Relaxed surfaces of Li8Hf16N21 (C2/m)

Miller indices refer to the conventional cell with roughly a = 5.5 Å, b = 9.6 Å, c = 18.5 Å, beta = 95.7°. A slab's termination, or an adsorbate's site, needn't be the most stable one. Unless it was free, the lattice is the bulk crystal's, which may come from another functional.

A (001) slab (16 Hf, 8 Li and 21 N atoms), relaxed in r2SCAN:
45
Lattice="5.5374 0 0 -2.7678 4.796 0 0 0 32.1281" pbc="T T F"
Li 0.928 1.606 7.393
Li 3.696 3.183 7.392
Li 0.909 4.792 7.392
N 2.767 1.595 8.403
N -0.002 3.193 8.403
N 2.768 4.793 8.389
Hf 4.62 1.581 9.553
Hf 1.852 3.207 9.553
Hf -0.94 4.792 9.553
N 0.942 1.632 10.857
N 3.711 3.157 10.858
N 0.88 4.792 10.858
Li 2.769 4.794 12.128
Hf 2.767 1.595 12.205
Hf -0.001 3.194 12.205
N 4.602 1.617 13.476
N 1.833 3.174 13.477
N -0.9 4.794 13.476
Hf 0.888 1.538 14.745
Hf 3.657 3.254 14.744
Hf 0.991 4.794 14.744
N 0 0 16.064
N 2.769 1.599 16.064
N 0.001 3.197 16.064
Hf 1.779 0.002 17.384
Hf -0.888 1.542 17.384
Hf 1.881 3.258 17.384
N 3.67 0.002 18.652
N 0.937 1.622 18.651
N -1.832 3.179 18.652
Hf 2.771 1.602 19.923
Hf 0.002 3.201 19.923
Li 0.001 0.002 20
N 1.89 0.004 21.271
N -0.941 1.639 21.271
N 1.827 3.165 21.271
Hf 3.709 0.004 22.575
Hf 0.918 1.589 22.575
Hf -1.85 3.215 22.575
N 0.002 0.003 23.74
N 2.771 1.603 23.725
N 0.003 3.201 23.725
Li 1.86 0.004 24.736
Li -0.927 1.613 24.736
Li 1.842 3.19 24.735

A (001) slab with CO added as an adsorbate (1 C, 48 Hf, 24 Li, 63 N and 1 O atoms), relaxed in r2SCAN with the first 72 atoms held:
137
Lattice="-8.3051 4.796 0 -0.0018 -9.5921 0 0 0 32.1281" pbc="T T F"
Li -1.843 -6.409 6.142
Li -4.63 -4.8 6.142
Li -7.379 -3.19 6.143
Li -1.842 -3.19 6.143
Li -4.611 -1.613 6.142
Li -7.398 -0.004 6.142
Li -1.86 -0.004 6.142
Li -4.61 1.606 6.143
Li -7.378 3.183 6.142
N -2.772 -4.799 7.139
N -5.539 -0.003 7.139
N -0.002 -0.003 7.139
N -0.003 -6.399 7.153
N -5.54 -3.201 7.153
N -0.003 -3.201 7.153
N -2.771 -1.603 7.153
N -2.771 1.595 7.153
N -5.539 3.193 7.153
Hf -0.919 -8.011 8.303
Hf -3.687 -6.385 8.303
Hf -6.479 -4.8 8.303
Hf -0.942 -4.8 8.303
Hf -3.687 -3.215 8.303
Hf -6.455 -1.589 8.303
Hf -0.918 -1.589 8.303
Hf -3.709 -0.004 8.303
Hf -6.455 1.581 8.303
N -1.828 -6.435 9.608
N -4.66 -4.8 9.608
N -7.365 -3.165 9.607
N -1.827 -3.165 9.607
N -4.596 -1.639 9.608
N -7.427 -0.004 9.608
N -1.89 -0.004 9.608
N -4.595 1.632 9.607
N -7.364 3.157 9.608
Li -2.771 -4.798 10.878
Li -5.538 -0.002 10.878
Li -0.001 -0.002 10.878
Hf -0.003 -6.398 10.955
Hf -5.54 -3.201 10.955
Hf -0.002 -3.201 10.955
Hf -2.771 -1.602 10.955
Hf -2.77 1.595 10.955
Hf -5.539 3.194 10.955
N -0.938 -7.975 12.226
N -3.706 -6.418 12.227
N -6.439 -4.798 12.226
N -0.902 -4.798 12.226
N -3.705 -3.179 12.226
N -6.474 -1.622 12.227
N -0.937 -1.622 12.227
N -3.67 -0.002 12.226
N -6.473 1.617 12.226
Hf -1.882 -6.338 13.494
Hf -4.549 -4.798 13.494
Hf -7.419 -3.258 13.495
Hf -1.881 -3.258 13.495
Hf -4.65 -1.542 13.494
Hf -7.316 -0.002 13.494
Hf -1.779 -0.002 13.494
Hf -4.649 1.538 13.495
Hf -7.417 3.254 13.494
N -0.001 -6.395 14.814
N -2.77 -4.796 14.814
N -5.538 -3.197 14.814
N -0.001 -3.197 14.814
N -2.769 -1.599 14.814
N -5.537 0 14.814
N 0 0 14.814
N -2.768 1.599 14.814
N -5.537 3.197 14.814
Hf -0.89 -8.053 16.134
Hf -3.658 -6.335 16.134
Hf -6.53 -4.796 16.133
Hf -0.992 -4.796 16.135
Hf -3.658 -3.257 16.134
Hf -6.427 -1.539 16.133
Hf -0.889 -1.539 16.134
Hf -3.761 0 16.133
Hf -6.426 1.539 16.133
N -1.836 -6.414 17.4
N -4.638 -4.796 17.401
N -7.373 -3.178 17.401
N -1.835 -3.178 17.4
N -4.603 -1.618 17.402
N -7.405 0 17.401
N -1.867 0 17.401
N -4.603 1.618 17.402
N -7.372 3.178 17.401
Hf -0.002 -6.394 18.67
Li -2.77 -4.796 18.75
Hf -5.538 -3.195 18.665
Hf -0.001 -3.198 18.67
Hf -2.768 -1.597 18.668
Li -5.539 0 18.748
Li 0 0 18.745
Hf -2.768 1.597 18.668
Hf -5.537 3.195 18.665
N -0.947 -7.958 20.021
N -3.714 -6.431 20.02
N -6.419 -4.796 20.018
N -0.883 -4.796 20.02
N -3.713 -3.161 20.02
N -6.48 -1.635 20.019
N -0.946 -1.634 20.021
N -3.652 0 20.02
N -6.479 1.635 20.019
Hf -1.853 -6.378 21.326
Hf -4.6 -4.796 21.318
Hf -7.392 -3.211 21.317
Hf -1.852 -3.214 21.327
Hf -4.623 -1.585 21.319
Hf -7.371 0 21.326
Hf -1.829 0 21.32
Hf -4.623 1.585 21.319
Hf -7.39 3.211 21.317
N -2.77 -7.992 22.475
N -2.776 -4.796 22.479
N -5.538 -3.197 22.469
N -8.303 -1.603 22.463
N -2.769 -1.6 22.476
N -5.539 0 22.493
N 0 0 22.487
N -8.302 1.603 22.464
N -5.537 3.198 22.469
Li -0.929 -7.981 23.475
Li -3.696 -6.402 23.474
Li -6.452 -4.796 23.47
Li -0.919 -4.798 23.537
Li -3.696 -3.19 23.473
Li -6.469 -1.608 23.473
Li -0.928 -1.611 23.475
Li -3.681 0 23.473
Li -6.468 1.608 23.473
C -0.981 -4.823 25.701
O -1.002 -4.832 26.844

A (001) slab with CO added as an adsorbate (1 C, 48 Hf, 24 Li, 63 N and 1 O atoms), relaxed in r2SCAN with the first 72 atoms held:
137
Lattice="-8.3051 4.796 0 -0.0018 -9.5921 0 0 0 32.1281" pbc="T T F"
Li -1.843 -6.409 6.142
Li -4.63 -4.8 6.142
Li -7.379 -3.19 6.143
Li -1.842 -3.19 6.143
Li -4.611 -1.613 6.142
Li -7.398 -0.004 6.142
Li -1.86 -0.004 6.142
Li -4.61 1.606 6.143
Li -7.378 3.183 6.142
N -2.772 -4.799 7.139
N -5.539 -0.003 7.139
N -0.002 -0.003 7.139
N -0.003 -6.399 7.153
N -5.54 -3.201 7.153
N -0.003 -3.201 7.153
N -2.771 -1.603 7.153
N -2.771 1.595 7.153
N -5.539 3.193 7.153
Hf -0.919 -8.011 8.303
Hf -3.687 -6.385 8.303
Hf -6.479 -4.8 8.303
Hf -0.942 -4.8 8.303
Hf -3.687 -3.215 8.303
Hf -6.455 -1.589 8.303
Hf -0.918 -1.589 8.303
Hf -3.709 -0.004 8.303
Hf -6.455 1.581 8.303
N -1.828 -6.435 9.608
N -4.66 -4.8 9.608
N -7.365 -3.165 9.607
N -1.827 -3.165 9.607
N -4.596 -1.639 9.608
N -7.427 -0.004 9.608
N -1.89 -0.004 9.608
N -4.595 1.632 9.607
N -7.364 3.157 9.608
Li -2.771 -4.798 10.878
Li -5.538 -0.002 10.878
Li -0.001 -0.002 10.878
Hf -0.003 -6.398 10.955
Hf -5.54 -3.201 10.955
Hf -0.002 -3.201 10.955
Hf -2.771 -1.602 10.955
Hf -2.77 1.595 10.955
Hf -5.539 3.194 10.955
N -0.938 -7.975 12.226
N -3.706 -6.418 12.227
N -6.439 -4.798 12.226
N -0.902 -4.798 12.226
N -3.705 -3.179 12.226
N -6.474 -1.622 12.227
N -0.937 -1.622 12.227
N -3.67 -0.002 12.226
N -6.473 1.617 12.226
Hf -1.882 -6.338 13.494
Hf -4.549 -4.798 13.494
Hf -7.419 -3.258 13.495
Hf -1.881 -3.258 13.495
Hf -4.65 -1.542 13.494
Hf -7.316 -0.002 13.494
Hf -1.779 -0.002 13.494
Hf -4.649 1.538 13.495
Hf -7.417 3.254 13.494
N -0.001 -6.395 14.814
N -2.77 -4.796 14.814
N -5.538 -3.197 14.814
N -0.001 -3.197 14.814
N -2.769 -1.599 14.814
N -5.537 0 14.814
N 0 0 14.814
N -2.768 1.599 14.814
N -5.537 3.197 14.814
Hf -0.891 -8.053 16.133
Hf -3.658 -6.335 16.133
Hf -6.53 -4.796 16.133
Hf -0.992 -4.795 16.133
Hf -3.657 -3.256 16.134
Hf -6.426 -1.54 16.133
Hf -0.889 -1.539 16.134
Hf -3.76 -0.001 16.134
Hf -6.426 1.539 16.132
N -1.836 -6.414 17.4
N -4.638 -4.797 17.4
N -7.373 -3.178 17.4
N -1.836 -3.179 17.399
N -4.605 -1.618 17.399
N -7.405 -0.001 17.4
N -1.868 0 17.4
N -4.603 1.619 17.4
N -7.37 3.178 17.4
Hf -0.001 -6.395 18.665
Li -2.771 -4.799 18.746
Hf -5.536 -3.199 18.669
Hf 0 -3.195 18.667
Hf -2.769 -1.599 18.668
Li -5.536 0.001 18.747
Li 0 -0.001 18.744
Hf -2.771 1.597 18.669
Hf -5.538 3.198 18.671
N -0.946 -7.956 20.019
N -3.713 -6.431 20.024
N -6.421 -4.799 20.02
N -0.884 -4.8 20.018
N -3.714 -3.167 20.016
N -6.483 -1.634 20.018
N -0.937 -1.631 20.016
N -3.655 0.006 20.019
N -6.478 1.633 20.021
Hf -1.854 -6.379 21.318
Hf -4.6 -4.789 21.325
Hf -7.392 -3.212 21.313
Hf -1.859 -3.212 21.308
Hf -4.622 -1.586 21.32
Hf -7.367 -0.001 21.314
Hf -1.83 -0.004 21.316
Hf -4.623 1.582 21.32
Hf -7.399 3.21 21.314
N -2.764 -1.595 22.434
N -2.769 -7.992 22.483
N -0.001 -6.396 22.479
N -2.768 -4.801 22.495
N -5.542 -3.201 22.464
N -0.003 -3.201 22.464
N -5.538 0 22.496
N -0.001 0.001 22.497
N -5.538 3.198 22.486
Li -0.926 -7.99 23.439
Li -3.698 -6.402 23.434
Li -6.459 -4.799 23.446
Li -6.483 1.611 23.45
Li -0.911 -4.773 23.454
Li -3.662 -3.157 23.531
Li -6.444 -1.616 23.455
Li -0.953 -1.647 23.487
Li -3.681 -0.003 23.49
C -3.193 -1.777 25.141
O -3.247 -0.673 25.53

A (001) slab with CO added as an adsorbate (1 C, 48 Hf, 24 Li, 63 N and 1 O atoms), relaxed in r2SCAN with the first 72 atoms held:
137
Lattice="-8.3051 4.796 0 -0.0018 -9.5921 0 0 0 32.1281" pbc="T T F"
Li -1.843 -6.409 6.142
Li -4.63 -4.8 6.142
Li -7.379 -3.19 6.143
Li -1.842 -3.19 6.143
Li -4.611 -1.613 6.142
Li -7.398 -0.004 6.142
Li -1.86 -0.004 6.142
Li -4.61 1.606 6.143
Li -7.378 3.183 6.142
N -2.772 -4.799 7.139
N -5.539 -0.003 7.139
N -0.002 -0.003 7.139
N -0.003 -6.399 7.153
N -5.54 -3.201 7.153
N -0.003 -3.201 7.153
N -2.771 -1.603 7.153
N -2.771 1.595 7.153
N -5.539 3.193 7.153
Hf -0.919 -8.011 8.303
Hf -3.687 -6.385 8.303
Hf -6.479 -4.8 8.303
Hf -0.942 -4.8 8.303
Hf -3.687 -3.215 8.303
Hf -6.455 -1.589 8.303
Hf -0.918 -1.589 8.303
Hf -3.709 -0.004 8.303
Hf -6.455 1.581 8.303
N -1.828 -6.435 9.608
N -4.66 -4.8 9.608
N -7.365 -3.165 9.607
N -1.827 -3.165 9.607
N -4.596 -1.639 9.608
N -7.427 -0.004 9.608
N -1.89 -0.004 9.608
N -4.595 1.632 9.607
N -7.364 3.157 9.608
Li -2.771 -4.798 10.878
Li -5.538 -0.002 10.878
Li -0.001 -0.002 10.878
Hf -0.003 -6.398 10.955
Hf -5.54 -3.201 10.955
Hf -0.002 -3.201 10.955
Hf -2.771 -1.602 10.955
Hf -2.77 1.595 10.955
Hf -5.539 3.194 10.955
N -0.938 -7.975 12.226
N -3.706 -6.418 12.227
N -6.439 -4.798 12.226
N -0.902 -4.798 12.226
N -3.705 -3.179 12.226
N -6.474 -1.622 12.227
N -0.937 -1.622 12.227
N -3.67 -0.002 12.226
N -6.473 1.617 12.226
Hf -1.882 -6.338 13.494
Hf -4.549 -4.798 13.494
Hf -7.419 -3.258 13.495
Hf -1.881 -3.258 13.495
Hf -4.65 -1.542 13.494
Hf -7.316 -0.002 13.494
Hf -1.779 -0.002 13.494
Hf -4.649 1.538 13.495
Hf -7.417 3.254 13.494
N -0.001 -6.395 14.814
N -2.77 -4.796 14.814
N -5.538 -3.197 14.814
N -0.001 -3.197 14.814
N -2.769 -1.599 14.814
N -5.537 0 14.814
N 0 0 14.814
N -2.768 1.599 14.814
N -5.537 3.197 14.814
Hf -0.891 -8.053 16.133
Hf -3.658 -6.335 16.131
Hf -6.53 -4.797 16.133
Hf -0.992 -4.795 16.132
Hf -3.657 -3.256 16.132
Hf -6.426 -1.54 16.133
Hf -0.889 -1.539 16.133
Hf -3.76 0 16.134
Hf -6.426 1.54 16.134
N -1.836 -6.414 17.4
N -4.638 -4.796 17.4
N -7.373 -3.178 17.4
N -1.836 -3.179 17.401
N -4.604 -1.618 17.4
N -7.405 0 17.4
N -1.868 0 17.4
N -4.603 1.618 17.399
N -7.372 3.178 17.4
Li -0.001 -9.591 18.745
Hf -0.003 -6.394 18.668
Li -2.769 -4.796 18.749
Hf -5.536 -3.199 18.668
Hf -0.003 -3.199 18.668
Hf -2.769 -1.601 18.668
Li -5.538 -0.002 18.744
Hf -2.77 1.6 18.669
Hf -5.535 3.197 18.669
N -0.944 -7.954 20.019
N -3.711 -6.426 20.021
N -6.417 -4.794 20.019
N -0.884 -4.799 20.021
N -3.714 -3.164 20.021
N -6.481 -1.635 20.019
N -0.944 -1.635 20.018
N -3.652 0 20.019
N -6.48 1.632 20.019
Hf -1.856 -6.383 21.318
Hf -4.601 -4.798 21.318
Hf -7.392 -3.211 21.318
Hf -1.852 -3.207 21.326
Hf -4.622 -1.582 21.317
Hf -7.365 0.002 21.317
Hf -1.83 -0.004 21.316
Hf -4.624 1.582 21.313
Hf -7.393 3.209 21.316
N -0.001 -6.395 22.486
N -8.303 -4.79 22.454
N -2.769 -4.795 22.511
N -5.538 -3.197 22.486
N -0.003 -3.203 22.468
N -2.773 -1.603 22.468
N -5.538 -0.001 22.49
N -2.767 1.598 22.47
N -5.538 3.199 22.47
Li -3.707 -6.419 23.449
Li -0.905 -4.795 23.439
Li -3.7 -3.181 23.439
Li -6.461 -1.6 23.45
Li -0.936 -8.013 23.474
Li -6.472 -4.816 23.474
Li -0.904 -1.565 23.542
Li -3.665 0.005 23.473
Li -6.469 1.625 23.473
C -0.215 -0.37 25.192
O -8.005 -4.268 25.723
